Relaxed point defects in AlCrO3 (R-3)

Each is one defect in a periodic cell, named by the atoms that it adds and removes. Nearby atoms may have rearranged, and its site needn't be the most stable one. Unless it was free, the lattice is the bulk crystal's, which may come from another functional.

One O vacancy (Al28Cr28O83), relaxed in r2SCAN:
139
Lattice="7.2676 -1.3987 8.937 -4.8451 -5.5946 8.937 0 0 -26.8111" pbc="T T T"
O -0.938 -1.441 -21.181
Al 0.008 -2.792 -20.334
Al 2.415 -1.402 -19.862
O -1.483 -2.752 -19.029
O 0.784 -1.565 -19.047
Cr -2.421 -4.191 -18.061
Cr 0.005 -2.775 -17.687
O -3.198 -5.458 -16.711
O -0.941 -4.227 -16.707
O 1.722 -2.887 -16.711
O 4.067 -1.262 -16.716
O -0.783 -1.241 -16.682
Al 2.433 -1.402 -15.875
Al -2.422 -4.193 -15.404
Al 0.029 -0.083 -15.359
O -1.481 -5.551 -14.563
O 0.78 -4.335 -14.563
O -1.718 -2.701 -14.559
O 3.137 -2.706 -14.567
O 5.786 -1.357 -14.568
O 0.957 -1.394 -14.548
Cr -0.004 -2.817 -13.581
Cr 4.85 -2.799 -13.592
Cr 0 -5.596 -13.211
Cr 2.434 -1.41 -13.206
Cr 7.263 -1.397 -13.212
O -3.132 -5.692 -12.24
O 1.718 -5.689 -12.242
O -0.781 -4.068 -12.233
O 4.071 -4.061 -12.243
O 1.482 -2.844 -12.238
O -0.709 -1.499 -12.242
O 4.145 -1.496 -12.247
Al -2.432 -4.196 -11.396
Al 2.428 -4.197 -11.401
Al -0.002 -0.005 -11.405
Al 0 -2.799 -10.927
Al 4.849 -2.792 -10.933
O -1.727 -5.501 -10.088
O 3.128 -5.5 -10.096
O 0.94 -4.156 -10.094
O -1.647 -2.934 -10.092
O 3.2 -2.934 -10.099
O 0.705 -1.301 -10.101
O 5.538 -1.298 -10.101
Cr -0.002 -5.593 -9.127
Cr 2.437 -1.384 -9.137
Cr -2.437 -4.197 -8.742
Cr 2.423 -4.192 -8.745
O 1.48 -5.634 -7.775
O -0.711 -4.292 -7.774
O 4.139 -4.289 -7.772
O 1.648 -2.656 -7.779
O -0.944 -1.441 -7.776
O 3.907 -1.436 -7.767
O -3.393 -5.617 -7.745
Al 2.424 -6.991 -6.936
Al 0.005 -2.799 -6.942
Al 4.833 -2.792 -6.936
Al 0.002 -5.594 -6.468
Al 2.424 -1.397 -6.476
O -1.648 -5.735 -5.631
O 3.199 -5.731 -5.629
O 0.704 -4.099 -5.633
O -1.486 -2.757 -5.636
O 3.365 -2.753 -5.627
O 0.776 -1.533 -5.634
O 5.632 -1.52 -5.638
Cr -2.429 -4.197 -4.672
Cr 2.42 -4.197 -4.658
Cr -0.001 -2.796 -4.282
Cr 4.843 -2.798 -4.276
O -3.215 -5.458 -3.333
O 1.64 -5.456 -3.307
O -0.951 -4.235 -3.323
O 3.904 -4.235 -3.309
O 1.716 -2.888 -3.312
O -0.779 -1.263 -3.31
O 4.069 -1.258 -3.31
Al 2.42 -1.396 -2.473
Al -0.013 -5.595 -2.449
Al -2.427 -4.202 -2.005
Al 2.419 -4.191 -2.001
O -1.502 -5.556 -1.196
O 3.36 -5.533 -1.155
O 0.783 -4.323 -1.162
O -1.719 -2.704 -1.168
O 3.13 -2.693 -1.168
O 0.94 -1.357 -1.164
O 5.783 -1.359 -1.163
Cr 2.375 -6.942 -0.155
Cr -0.003 -2.803 -0.196
Cr 4.842 -2.794 -0.195
Cr -4.844 -5.593 0.189
Cr 0.072 -5.601 0.222
Cr 2.424 -1.392 0.184
O -3.126 -5.684 1.157
O -0.763 -4.055 1.17
O 4.052 -4.059 1.157
O 1.49 -2.846 1.153
O -0.702 -1.491 1.16
O 4.141 -1.49 1.162
Al -2.415 -4.197 1.995
Al 2.446 -4.133 2.04
Al -0.012 -2.794 2.46
Al 4.861 -2.785 2.468
O 3.087 -5.507 3.249
O -1.717 -5.5 3.308
O 0.946 -4.164 3.279
O -1.645 -2.934 3.309
O 3.21 -2.931 3.313
O 0.706 -1.308 3.306
O 5.553 -1.3 3.309
Cr -4.842 -5.593 4.278
Cr -0.003 -5.593 4.277
Cr 2.421 -1.393 4.285
Cr -2.421 -4.194 4.659
Cr 2.415 -4.204 4.661
O -3.363 -5.634 5.63
O 1.481 -5.639 5.625
O -0.701 -4.287 5.628
O 4.132 -4.294 5.62
O 1.651 -2.674 5.617
O 3.902 -1.438 5.633
Al 4.843 -2.799 6.466
Al -0.003 -5.592 6.939
O -1.648 -5.725 7.774
O 3.192 -5.73 7.769
O 0.702 -4.11 7.782
O 3.367 -2.761 7.773
O 5.62 -1.534 7.775
Cr 2.42 -4.196 8.746
Cr 4.847 -2.799 9.124
O 1.647 -5.457 10.1
O 3.908 -4.238 10.096
Al -0.001 -5.585 10.936
Al 2.427 -4.197 11.406
O 3.366 -5.554 12.244
Al 2.421 -6.992 15.875
